Relaxed crystal structures

Ag3Cu3P2S8 (P1), relaxed in r2SCAN:
{"group": "P1", "cell": {"a": 6.261, "b": 6.365, "c": 7.705, "alpha": 89.59, "beta": 89.63, "gamma": 89.48}, "sites": [["Ag", "1a", 0, 0, 0], ["Ag", "1a", 0.0079, 0.474, 0.7398], ["Ag", "1a", 0.4834, 0.2983, 0.4914], ["Cu", "1a", 0.0023, 0.4863, 0.2464], ["Cu", "1a", 0.4877, 0.8577, 0.7512], ["Cu", "1a", 0.494, 0.8416, 0.2468], ["P", "1a", 0.4944, 0.3482, 0.0019], ["P", "1a", 0.9805, 0.974, 0.4919], ["S", "1a", 0.313, 0.9351, 0.4967], ["S", "1a", 0.3624, 0.5026, 0.2161], ["S", "1a", 0.4001, 0.0326, 1.0012], ["S", "1a", 0.4005, 0.5022, 0.7772], ["S", "1a", 0.821, 0.363, 0.0141], ["S", "1a", 0.8521, 0.8471, 0.7159], ["S", "1a", 0.859, 0.8161, 0.278], ["S", "1a", 0.8894, 0.2846, 0.4752]]}
